Relaxed structures from a DFT study of interstitial C near the interface of SiO2 on 4H-SiC(1-100)

They can include metastable forms and reference structures, such as a clean host or a free molecule. Learned potentials proposed many of the starting structures, and made any amorphous part.

A periodic cell (C81H4O69Si112, charge +2), relaxed in r2SCAN:
266
Lattice="12.3112 0 0 0 10.0772 0 -0.1149 0.7693 25.09" pbc="T T T"
C 4.634 7.222 0.113
H 3.067 0.006 0.156
Si 7.662 5.197 0.205
Si 4.621 5.305 0.16
C 7.782 7.102 0.203
C 1.504 7.268 0.202
Si 10.774 5.187 0.323
Si 1.55 5.41 0.253
C 10.766 7.082 0.342
Si 6.187 7.811 1.049
Si 0.007 2.692 1.137
Si 6.124 2.723 1.136
Si 3.035 2.829 1.127
C 0.062 4.584 1.065
C 6.12 4.609 1.064
C 9.195 4.579 1.12
C 3.068 4.729 1.099
Si 3.093 7.814 1.115
C 6.186 9.693 1.148
Si 9.209 2.734 1.223
Si 9.235 7.802 1.191
Si 12.288 7.817 1.176
C 3.066 9.677 1.177
C 9.214 9.695 1.171
C 12.25 9.69 1.165
Si 1.519 0.234 2.033
Si 4.612 0.243 2.021
C 1.544 2.13 2.013
C 4.564 2.145 1.984
Si 7.684 0.225 2.092
Si 10.743 0.231 2.096
C 7.656 2.121 2.061
C 10.772 2.128 2.058
C 6.167 7.151 2.84
Si 0.012 5.245 2.913
Si 9.208 5.249 2.914
Si 3.067 5.294 2.92
Si 6.139 5.253 2.884
C -0.006 7.142 2.916
C 9.229 7.145 2.932
C 3.073 7.177 2.889
Si 1.53 2.738 3.816
Si 4.585 2.742 3.797
Si 7.671 2.737 3.832
Si 10.765 2.737 3.833
C 1.537 4.63 3.806
C 4.598 4.633 3.78
C 7.671 4.626 3.796
C 10.766 4.625 3.783
Si 1.531 7.783 3.815
Si 4.622 7.787 3.779
Si 7.682 7.769 3.811
Si 10.764 7.766 3.834
C 1.516 9.67 3.806
C 4.61 9.675 3.794
C 7.685 9.656 3.841
C 10.756 9.655 3.843
Si -0.014 0.214 4.726
Si 3.062 0.213 4.701
Si 6.138 0.216 4.712
Si 9.221 0.211 4.738
C -0.01 2.112 4.705
C 3.058 2.11 4.692
C 6.126 2.111 4.684
C 9.221 2.11 4.71
Si 1.519 5.253 5.608
Si 4.596 5.253 5.579
Si 7.674 5.251 5.59
Si 10.758 5.252 5.59
C 1.522 7.147 5.59
C 4.606 7.149 5.559
C 7.679 7.143 5.582
C 10.76 7.142 5.598
Si -0.023 2.728 6.493
Si 3.051 2.726 6.478
Si 6.131 2.725 6.466
Si 9.221 2.728 6.498
C -0.027 4.618 6.489
C 3.061 4.617 6.485
C 6.128 4.614 6.457
C 9.221 4.617 6.474
Si -0.02 7.764 6.504
Si 3.066 7.764 6.482
Si 6.141 7.766 6.475
Si 9.218 7.765 6.492
C -0.019 9.652 6.497
C 3.054 9.652 6.476
C 6.138 9.654 6.479
C 9.224 9.654 6.502
C 4.594 2.095 7.332
C 1.507 2.097 7.365
C 7.672 2.099 7.354
C 10.761 2.107 7.401
Si 1.515 10.279 7.387
Si 4.594 10.276 7.365
Si 7.679 10.282 7.377
Si 10.761 10.285 7.406
Si 6.123 5.238 8.24
C 6.144 7.13 8.242
Si 3.056 5.235 8.286
Si 9.215 5.243 8.269
Si 12.268 5.24 8.289
C -0.033 7.133 8.288
C 3.062 7.13 8.265
C 9.216 7.136 8.266
Si 1.493 2.706 9.146
Si 4.593 2.712 9.096
Si 7.665 2.719 9.134
C 7.658 4.606 9.103
Si 4.619 7.74 9.149
C 4.593 9.624 9.133
C 7.682 9.645 9.147
Si 10.756 2.724 9.201
C 1.494 4.597 9.158
C 4.607 4.602 9.172
C 10.731 4.616 9.219
Si 1.517 7.751 9.165
Si 7.677 7.759 9.154
Si 10.734 7.759 9.192
C 1.504 9.638 9.168
C 10.762 9.649 9.186
C 3.054 2.05 9.937
C 6.11 2.077 9.972
C 9.197 2.09 10.033
Si 3.058 10.229 10.036
Si 6.128 10.27 10.004
C -0.011 2.104 10.125
Si -0.018 10.277 10.106
Si 9.216 10.283 10.055
Si 1.484 5.234 10.934
Si 7.64 5.238 10.86
C 1.518 7.125 10.945
C 4.653 7.11 10.935
C 7.676 7.137 10.938
Si 4.64 5.216 10.995
Si 10.713 5.261 11.036
C 10.71 7.154 11.004
Si 3.031 2.686 11.646
Si 6.06 2.673 11.733
Si 9.202 2.691 11.812
C 3.03 4.577 11.77
C 9.11 4.568 11.801
Si 3.107 7.686 11.803
Si -0.032 7.762 11.824
Si 6.163 7.797 11.825
C 3.067 9.558 11.831
C 6.134 9.671 11.769
C 9.213 9.694 11.845
C 6.197 4.548 11.875
C -0.048 4.646 11.944
Si 9.168 7.817 11.883
C -0.021 9.623 11.914
Si -0.015 2.748 11.95
C 4.513 2.077 12.626
C 7.598 2.112 12.648
C 1.605 2.025 12.692
C 10.727 2.087 12.73
Si 4.593 10.263 12.675
Si 7.64 10.326 12.683
Si 1.565 10.193 12.753
Si 10.746 10.294 12.793
O 8.674 4.944 13.179
O 3.277 6.909 13.264
O 12.244 7.104 13.331
Si 2.988 5.311 13.483
O 6.356 7.467 13.454
O 8.953 7.559 13.521
Si 7.13 4.439 13.55
Si 0.081 5.504 13.625
H 10.655 2.475 13.756
O 7.299 2.825 13.904
O 2.111 2.502 13.993
H 4.64 9.795 14.077
Si 3.756 2.735 14.171
O 1.554 5.226 14.221
O 7.587 9.706 14.199
Si 7.616 8.076 14.322
O 1.713 9.647 14.298
O 3.984 4.364 14.378
O 10.771 9.832 14.377
O 11.371 5.106 14.82
O 6.59 5.067 14.915
O 4.161 1.981 15.529
Si 1.675 8.897 15.733
O 2.65 7.589 15.887
O 7.56 7.791 15.925
Si 11.097 9.4 15.892
O 0.121 8.476 16.002
Si 11.306 4.686 16.37
Si 6.035 5.037 16.432
O 10.957 3.101 16.452
O 4.943 6.237 16.575
O 9.854 8.696 16.637
O 11.405 0.583 16.854
O 2.155 9.93 16.913
Si 4.181 2.68 16.982
O 5.495 3.616 17.026
Si 3.843 7.335 16.972
O 2.985 3.772 17.147
O 10.101 5.477 17.107
O 0.432 4.88 17.158
Si 8.383 8.363 17.216
O 7.354 5.241 17.315
O 4.483 8.83 17.268
Si 11.669 2.028 17.421
O 0.929 2.347 17.582
Si 1.522 3.84 17.787
O 7.637 9.659 17.938
Si 3.456 9.959 17.889
O 4.066 1.397 18.012
Si 8.748 5.555 17.998
O 8.613 7.172 18.345
O 3.135 6.89 18.401
O 11.107 2.215 18.932
C 11.691 7.515 19.085
O 8.896 4.428 19.18
O 1.757 4.148 19.369
O 3.061 9.331 19.382
Si 7.799 10.348 19.42
O 9.412 10.071 19.596
O 7.711 1.917 19.715
Si 3.455 7.769 19.728
O 11.359 8.309 19.841
O 5.044 7.685 19.965
Si 8.487 3.305 20.293
Si 11.255 2.21 20.522
O 6.963 9.437 20.494
Si 10.356 9.672 20.768
Si 1.306 4.123 20.89
O 11.492 0.648 21.032
O 2.692 7.111 21.039
Si 6.166 8.095 21.039
O 9.832 2.749 21.052
O 0.207 2.98 21.145
O 0.603 5.561 21.264
O 7.07 6.775 21.283
O 7.754 4.21 21.45
O 2.597 3.992 21.92
O 9.615 8.87 21.86
Si 1.48 6.674 22.012
Si 7.836 5.662 22.191
O 9.316 6.378 22.381
O 5.393 8.343 22.429
O 0.692 7.969 22.508
Si 9.388 7.845 23.089
O 2.936 9.077 23.129
Si 2.978 4.479 23.415
O 1.812 5.797 23.551
Si 1.408 8.933 23.648
Si 4.492 8.978 23.589
O 0.728 10.399 23.614
O 4.313 5.343 23.733
O 7.337 5.498 23.729
O 5.014 10.525 23.697
O 7.664 0.929 23.843
O 10.482 0.909 23.848
O 8.01 8.238 23.879
H 10.709 5.544 24.001
O 10.685 8.178 23.999
Si 6.194 1.155 24.55
O 2.777 3.345 24.544
Si 11.96 1.104 24.55
Si 9.073 1.25 24.602
O -0.1 2.716 24.732
O 5.967 2.764 24.735
O 9.095 2.87 24.804

A periodic cell (C81H4O69Si112, charge +1, net moment 1 μB), relaxed in r2SCAN:
266
Lattice="12.3112 0 0 0 10.0772 0 -0.1149 0.7693 25.09" pbc="T T T"
C 4.605 7.179 0.15
Si 7.632 5.143 0.195
Si 4.533 5.265 0.173
C 7.756 7.05 0.197
C 1.491 7.173 0.223
H 3.038 10.023 0.166
Si 10.751 5.134 0.343
Si 1.483 5.283 0.306
C 10.74 7.026 0.355
C 6.079 4.562 1.048
Si 6.099 2.676 1.131
Si 3.031 2.772 1.123
C 9.161 4.53 1.129
Si 3.056 7.755 1.123
Si 6.162 7.759 1.052
Si 12.299 2.642 1.153
Si 9.191 2.685 1.222
C 12.303 4.529 1.164
C 3.038 4.666 1.178
Si 9.214 7.747 1.189
Si 12.282 7.753 1.169
C 3.046 9.622 1.189
C 6.171 9.642 1.151
C 9.196 9.643 1.17
C 12.238 9.63 1.183
Si 1.502 0.187 2.035
Si 4.596 0.194 2.016
C 1.531 2.08 2.026
C 4.556 2.092 2
Si 7.668 0.18 2.083
Si 10.728 0.177 2.09
C 7.637 2.076 2.061
C 10.748 2.072 2.067
C 6.15 7.108 2.848
Si 3.048 5.244 2.942
Si 6.113 5.208 2.873
Si 9.185 5.204 2.914
Si 12.286 5.195 2.941
C 3.055 7.132 2.91
C 9.209 7.101 2.939
C 12.287 7.096 2.93
Si 1.516 2.701 3.812
Si 4.574 2.703 3.794
Si 7.654 2.699 3.823
Si 10.745 2.697 3.83
C 1.514 4.591 3.835
C 4.588 4.594 3.801
C 7.648 4.587 3.797
C 10.732 4.585 3.812
Si 1.514 7.742 3.816
Si 4.604 7.746 3.777
Si 7.666 7.729 3.805
Si 10.75 7.726 3.828
C 1.502 9.629 3.815
C 4.598 9.634 3.798
C 7.671 9.617 3.839
C 10.739 9.615 3.847
Si 3.05 0.179 4.692
Si 6.127 0.182 4.702
Si 9.206 0.177 4.728
Si 12.283 0.18 4.716
C 3.047 2.076 4.696
C 6.115 2.075 4.688
C 9.203 2.074 4.713
C 12.284 2.077 4.707
Si 1.507 5.222 5.61
Si 4.59 5.223 5.578
Si 7.661 5.221 5.581
Si 10.739 5.221 5.592
C 1.512 7.117 5.6
C 4.599 7.12 5.566
C 7.669 7.114 5.584
C 10.748 7.112 5.603
Si 3.044 2.702 6.468
Si 6.125 2.701 6.456
Si 9.21 2.703 6.488
Si 12.278 2.704 6.481
C 3.054 4.593 6.492
C 6.122 4.589 6.463
C 9.206 4.592 6.48
C 12.271 4.593 6.495
Si -0.03 7.739 6.496
Si 3.059 7.739 6.474
Si 6.135 7.742 6.466
Si 9.209 7.74 6.483
C -0.029 9.627 6.493
C 3.048 9.628 6.474
C 6.132 9.629 6.476
C 9.214 9.628 6.5
C 4.589 2.076 7.328
Si 4.59 10.258 7.349
C 1.498 2.078 7.358
C 7.665 2.078 7.353
C 10.752 2.086 7.396
Si 1.508 10.26 7.37
Si 7.672 10.262 7.366
Si 10.752 10.264 7.391
Si 6.124 5.224 8.23
C 6.145 7.116 8.24
Si 3.055 5.222 8.278
Si 9.21 5.227 8.26
Si 12.264 5.225 8.277
C -0.037 7.118 8.285
C 3.061 7.116 8.265
C 9.212 7.121 8.265
Si 1.49 2.697 9.127
Si 4.594 2.705 9.08
Si 7.665 2.708 9.119
C 7.657 4.596 9.101
Si 1.514 7.743 9.149
Si 4.62 7.733 9.132
Si 7.676 7.749 9.144
C 4.597 9.617 9.12
C 7.681 9.634 9.143
Si 10.754 2.713 9.184
C 1.492 4.588 9.15
C 4.611 4.594 9.169
C 10.73 4.605 9.21
Si 10.732 7.749 9.178
C 1.503 9.629 9.155
C 10.758 9.637 9.175
C 3.054 2.048 9.919
C 6.112 2.074 9.964
C 9.198 2.08 10.022
Si 3.061 10.229 10.006
Si 6.128 10.267 9.989
Si 9.219 10.275 10.041
C -0.011 2.098 10.113
Si -0.02 10.271 10.081
Si 7.65 5.238 10.846
Si 1.488 5.236 10.915
C 1.518 7.127 10.933
C 4.66 7.115 10.921
C 7.68 7.136 10.935
Si 4.649 5.222 10.98
Si 10.722 5.259 11.014
C 10.713 7.152 10.995
Si 3.04 2.7 11.616
Si 6.07 2.684 11.715
Si 9.213 2.691 11.789
C 3.037 4.588 11.75
C 9.127 4.567 11.775
Si 3.109 7.7 11.771
Si -0.029 7.764 11.81
Si 6.164 7.804 11.81
C 3.076 9.572 11.797
C 6.138 9.678 11.76
C 9.224 9.695 11.84
Si -0.009 2.756 11.928
C 6.211 4.559 11.875
C -0.042 4.65 11.929
Si 9.175 7.818 11.868
C -0.016 9.628 11.886
C 4.522 2.095 12.598
C 7.608 2.126 12.632
C 1.619 2.053 12.662
C 10.737 2.092 12.716
Si 1.572 10.225 12.688
Si 4.593 10.28 12.653
Si 7.649 10.341 12.656
Si 10.767 10.3 12.78
O 8.716 4.945 13.154
O 3.282 6.93 13.228
O 12.232 7.103 13.318
Si 7.174 4.451 13.532
Si 2.996 5.339 13.451
O 6.354 7.486 13.45
O 8.957 7.567 13.513
Si 0.09 5.506 13.606
H 10.666 2.478 13.742
O 7.323 2.837 13.896
O 2.137 2.521 13.968
Si 3.781 2.785 14.13
H 4.628 9.823 14.059
O 1.567 5.247 14.202
O 1.715 9.72 14.227
O 7.599 9.733 14.18
O 4.02 4.417 14.335
Si 7.621 8.104 14.289
O 10.839 9.853 14.373
O 11.391 5.08 14.81
O 6.75 5.114 14.928
O 4.241 2.107 15.502
O 2.818 7.724 15.709
Si 1.777 8.975 15.651
O 7.582 7.883 15.913
O 0.248 8.469 15.944
Si 11.234 9.403 15.87
Si 11.396 4.575 16.333
O 11.126 2.984 16.4
Si 6.134 5.17 16.411
O 5.091 6.396 16.47
O 9.934 8.713 16.571
Si 3.987 7.512 16.819
O 2.3 10.057 16.757
O 11.588 0.532 16.868
Si 4.256 2.835 16.943
O 5.574 3.772 17.006
O 0.47 4.876 17.142
O 10.092 5.217 17.099
Si 8.428 8.584 17.1
O 4.647 8.998 17.098
O 3.034 3.879 17.151
O 7.427 5.439 17.376
Si 11.802 1.972 17.477
O 1.037 2.38 17.695
Si 3.61 10.126 17.726
O 4.211 1.547 17.935
Si 1.586 3.902 17.854
O 7.712 9.793 17.922
Si 8.806 4.996 18.01
O 3.215 7.085 18.182
C 8.794 7.491 18.643
O 11.128 2.143 18.93
O 8.747 3.749 18.976
O 9.021 6.388 19.096
O 3.216 9.561 19.198
O 1.789 4.306 19.397
Si 3.284 7.97 19.542
Si 7.959 10.109 19.549
O 9.566 9.789 19.605
O 7.727 1.59 20.03
O 4.737 7.642 20.163
O 11.608 8.073 20.338
Si 8.503 3 20.422
O 2.002 7.583 20.411
O 6.997 9.073 20.379
Si 11.325 2.093 20.539
Si 10.652 9.338 20.742
Si 1.199 4.308 20.903
O 11.586 10.637 20.999
O 9.904 2.616 21.114
O 0.196 3.044 21.064
O 0.357 5.694 21.082
Si 0.56 7.303 21.071
Si 6.034 7.917 21.076
O 6.853 6.525 21.239
O 7.851 4.13 21.403
O 2.446 4.126 21.945
O 9.625 8.981 21.926
Si 7.806 5.585 22.172
O 9.21 6.432 22.297
O 5.473 8.288 22.524
O 0.594 7.905 22.553
Si 9.344 7.884 23.058
O 2.932 8.938 23.091
Si 2.752 4.495 23.495
Si 1.401 8.781 23.633
Si 4.465 8.904 23.613
O 4.105 5.404 23.747
O 7.348 5.404 23.72
O 0.769 10.298 23.672
O 4.981 10.462 23.715
O 7.652 0.889 23.844
O 10.498 0.861 23.875
O 1.466 5.415 23.893
O 7.965 8.212 23.884
H 10.682 5.488 24.019
O 10.626 8.115 24.023
Si 6.173 1.098 24.547
Si 11.986 1.031 24.559
Si 9.075 1.196 24.595
O 2.862 3.247 24.564
O 5.957 2.708 24.738
O -0.091 2.65 24.758
O 9.083 2.819 24.806

A periodic cell (C81H4O69Si112, charge -2), relaxed in r2SCAN:
266
Lattice="12.3112 0 0 0 10.0772 0 -0.1149 0.7693 25.09" pbc="T T T"
Si 7.623 5.149 0.193
Si 4.524 5.259 0.177
C 7.76 7.054 0.202
C 1.487 7.167 0.239
C 4.603 7.175 0.157
H 3.028 10.016 0.172
Si 1.472 5.277 0.326
Si 10.747 5.126 0.353
C 10.742 7.02 0.375
Si 6.089 2.679 1.143
Si 3.021 2.768 1.132
C 9.151 4.526 1.129
C 6.069 4.561 1.051
Si 3.054 7.749 1.135
Si 6.165 7.755 1.058
Si 12.287 2.637 1.168
Si 9.18 2.685 1.235
C 12.295 4.52 1.18
C 3.031 4.66 1.183
Si 9.212 7.742 1.202
Si 12.279 7.745 1.191
C 3.038 9.618 1.196
C 6.163 9.64 1.158
C 9.188 9.639 1.177
C 12.229 9.623 1.194
Si 1.494 0.18 2.047
Si 4.588 0.189 2.026
C 1.52 2.074 2.039
C 4.544 2.087 2.01
Si 7.66 0.176 2.093
Si 10.718 0.17 2.101
C 7.625 2.074 2.075
C 10.735 2.066 2.08
Si 3.043 5.239 2.948
Si 6.115 5.208 2.871
Si 9.176 5.201 2.914
C 3.058 7.125 2.916
C 6.154 7.104 2.85
C 9.213 7.094 2.948
C 12.291 7.088 2.944
Si 12.285 5.19 2.952
Si 1.506 2.697 3.831
Si 4.563 2.698 3.807
Si 7.644 2.697 3.842
Si 10.733 2.692 3.844
C 1.512 4.584 3.841
C 4.586 4.588 3.805
C 7.642 4.582 3.799
C 10.726 4.579 3.819
Si 1.517 7.734 3.825
Si 4.608 7.741 3.782
Si 7.668 7.723 3.81
Si 10.753 7.72 3.837
C 1.498 9.621 3.821
C 4.593 9.627 3.802
C 7.667 9.611 3.844
C 10.734 9.607 3.854
Si 3.047 0.172 4.7
Si 6.121 0.175 4.71
Si 9.201 0.171 4.736
Si 12.277 0.172 4.725
C 3.036 2.066 4.705
C 6.101 2.067 4.696
C 9.191 2.066 4.723
C 12.271 2.069 4.716
Si 1.507 5.205 5.618
Si 4.591 5.216 5.587
Si 7.661 5.205 5.586
Si 10.74 5.214 5.603
C 1.52 7.104 5.605
C 4.606 7.11 5.566
C 7.676 7.101 5.585
C 10.754 7.102 5.606
Si 3.031 2.696 6.473
Si 6.119 2.694 6.463
Si 9.197 2.696 6.494
Si 12.272 2.698 6.488
C 3.056 4.583 6.495
C 6.122 4.579 6.466
C 9.206 4.582 6.484
C 12.27 4.583 6.502
Si -0.024 7.731 6.5
Si 3.066 7.731 6.479
Si 6.141 7.734 6.47
Si 9.214 7.733 6.489
C -0.029 9.618 6.498
C 3.049 9.619 6.478
C 6.133 9.621 6.479
C 9.213 9.619 6.504
C 4.579 2.067 7.334
C 1.488 2.066 7.367
C 7.654 2.066 7.362
C 10.74 2.076 7.402
Si 1.508 10.248 7.375
Si 4.589 10.247 7.353
Si 7.672 10.249 7.372
Si 10.75 10.253 7.395
Si 6.124 5.215 8.23
C 6.156 7.105 8.241
Si 3.066 5.215 8.275
Si 9.22 5.22 8.259
Si 12.264 5.217 8.279
C -0.027 7.106 8.287
C 3.072 7.106 8.266
C 9.222 7.11 8.266
Si 1.485 2.686 9.132
Si 4.59 2.695 9.087
Si 7.659 2.696 9.126
C 7.662 4.585 9.099
Si 1.524 7.733 9.147
Si 4.632 7.723 9.133
Si 7.686 7.74 9.146
C 4.604 9.606 9.124
C 7.689 9.622 9.149
Si 10.748 2.703 9.19
C 1.498 4.577 9.15
C 4.613 4.581 9.169
C 10.733 4.592 9.215
Si 10.74 7.74 9.178
C 1.509 9.617 9.159
C 10.764 9.627 9.178
C 3.047 2.034 9.919
C 6.105 2.059 9.965
C 9.191 2.07 10.026
Si 3.066 10.216 10.011
Si 6.137 10.254 9.995
Si 9.222 10.264 10.05
C -0.018 2.085 10.111
Si -0.014 10.259 10.085
Si 7.657 5.227 10.842
Si 1.496 5.224 10.912
C 1.531 7.115 10.932
C 4.676 7.1 10.925
C 7.693 7.125 10.938
Si 4.656 5.204 10.977
Si 10.727 5.244 11.017
C 10.723 7.138 10.994
Si 3.041 2.689 11.611
Si 6.065 2.668 11.71
C 3.043 4.576 11.749
Si 9.211 2.678 11.791
C 9.129 4.554 11.779
Si 3.124 7.686 11.77
Si -0.021 7.75 11.808
Si 6.184 7.792 11.826
C 3.088 9.556 11.799
C 6.149 9.664 11.766
C 9.236 9.683 11.845
Si -0.013 2.741 11.919
C 6.216 4.542 11.859
C -0.031 4.636 11.922
Si 9.187 7.807 11.879
C -0.007 9.612 11.888
C 1.612 2.033 12.649
C 4.516 2.077 12.599
C 7.605 2.106 12.628
C 10.737 2.081 12.713
Si 1.577 10.206 12.687
Si 4.604 10.263 12.654
Si 7.658 10.319 12.667
Si 10.776 10.287 12.79
O 8.706 4.935 13.156
O 3.296 6.915 13.231
O 12.243 7.083 13.313
Si 3.001 5.324 13.449
Si 7.16 4.438 13.515
O 6.392 7.487 13.46
O 8.983 7.558 13.519
Si 0.097 5.483 13.6
H 10.672 2.466 13.739
O 7.312 2.826 13.887
O 2.116 2.512 13.954
Si 3.76 2.76 14.124
H 4.647 9.813 14.063
O 1.575 5.241 14.2
O 1.737 9.698 14.225
O 7.621 9.719 14.19
O 4.004 4.386 14.337
Si 7.658 8.089 14.34
O 10.87 9.87 14.38
O 11.402 5.024 14.778
O 6.639 5.109 14.855
O 4.179 2.057 15.495
O 2.789 7.697 15.735
Si 1.754 8.954 15.654
O 7.614 7.819 15.935
O 0.23 8.459 15.932
Si 11.196 9.384 15.894
Si 11.357 4.552 16.321
O 11.142 2.945 16.365
Si 6.112 5.133 16.376
O 5.056 6.362 16.461
O 9.905 8.704 16.54
Si 3.978 7.487 16.829
O 2.273 10.04 16.759
Si 4.209 2.81 16.925
O 11.588 10.578 16.901
O 5.513 3.739 16.951
O 10.08 5.208 17.025
O 2.991 3.858 17.137
O 0.448 4.847 17.127
O 4.621 8.986 17.092
O 7.419 5.287 17.258
Si 8.47 8.371 17.254
Si 11.778 1.957 17.48
O 1.021 2.352 17.711
Si 3.585 10.109 17.721
Si 1.549 3.88 17.849
O 4.173 1.533 17.931
Si 8.813 5.306 18.046
O 7.75 9.686 17.979
O 3.235 7.072 18.215
C 8.833 7.059 18.603
O 11.113 2.183 18.926
O 8.835 4.041 19.068
O 3.197 9.556 19.198
O 1.775 4.293 19.392
Si 7.978 10.178 19.539
Si 3.333 7.973 19.563
O 9.591 9.984 19.65
O 9.187 7.41 19.762
O 7.735 1.718 19.902
O 4.812 7.711 20.142
O 11.728 8.165 20.314
Si 8.516 3.12 20.367
Si 11.286 2.1 20.539
O 2.092 7.564 20.483
O 6.994 9.248 20.49
Si 10.645 9.341 20.699
Si 1.172 4.316 20.894
O 11.588 10.658 21.011
O 9.877 2.65 21.113
O 0.163 3.066 21.067
O 0.371 5.723 21.064
Si 0.601 7.333 21.067
Si 6.096 8.005 21.082
O 6.887 6.604 21.282
O 7.825 4.154 21.447
O 9.694 8.98 21.949
O 2.417 4.128 21.95
Si 7.812 5.616 22.184
O 9.233 6.408 22.412
O 5.457 8.307 22.529
O 0.611 7.882 22.574
Si 9.373 7.896 23.07
O 2.923 8.955 23.119
Si 2.727 4.495 23.499
Si 4.461 8.909 23.623
O 4.078 5.407 23.749
O 7.297 5.424 23.724
Si 1.392 8.776 23.651
O 0.758 10.291 23.687
O 4.964 10.474 23.732
O 7.638 0.896 23.855
O 10.487 0.865 23.888
O 1.441 5.407 23.91
O 7.991 8.254 23.9
H 10.702 5.483 24.032
O 10.65 8.126 24.052
Si 11.973 1.023 24.571
Si 6.164 1.101 24.56
Si 9.063 1.193 24.605
O 2.847 3.245 24.569
O -0.099 2.642 24.773
O 5.946 2.709 24.751
O 9.071 2.815 24.821
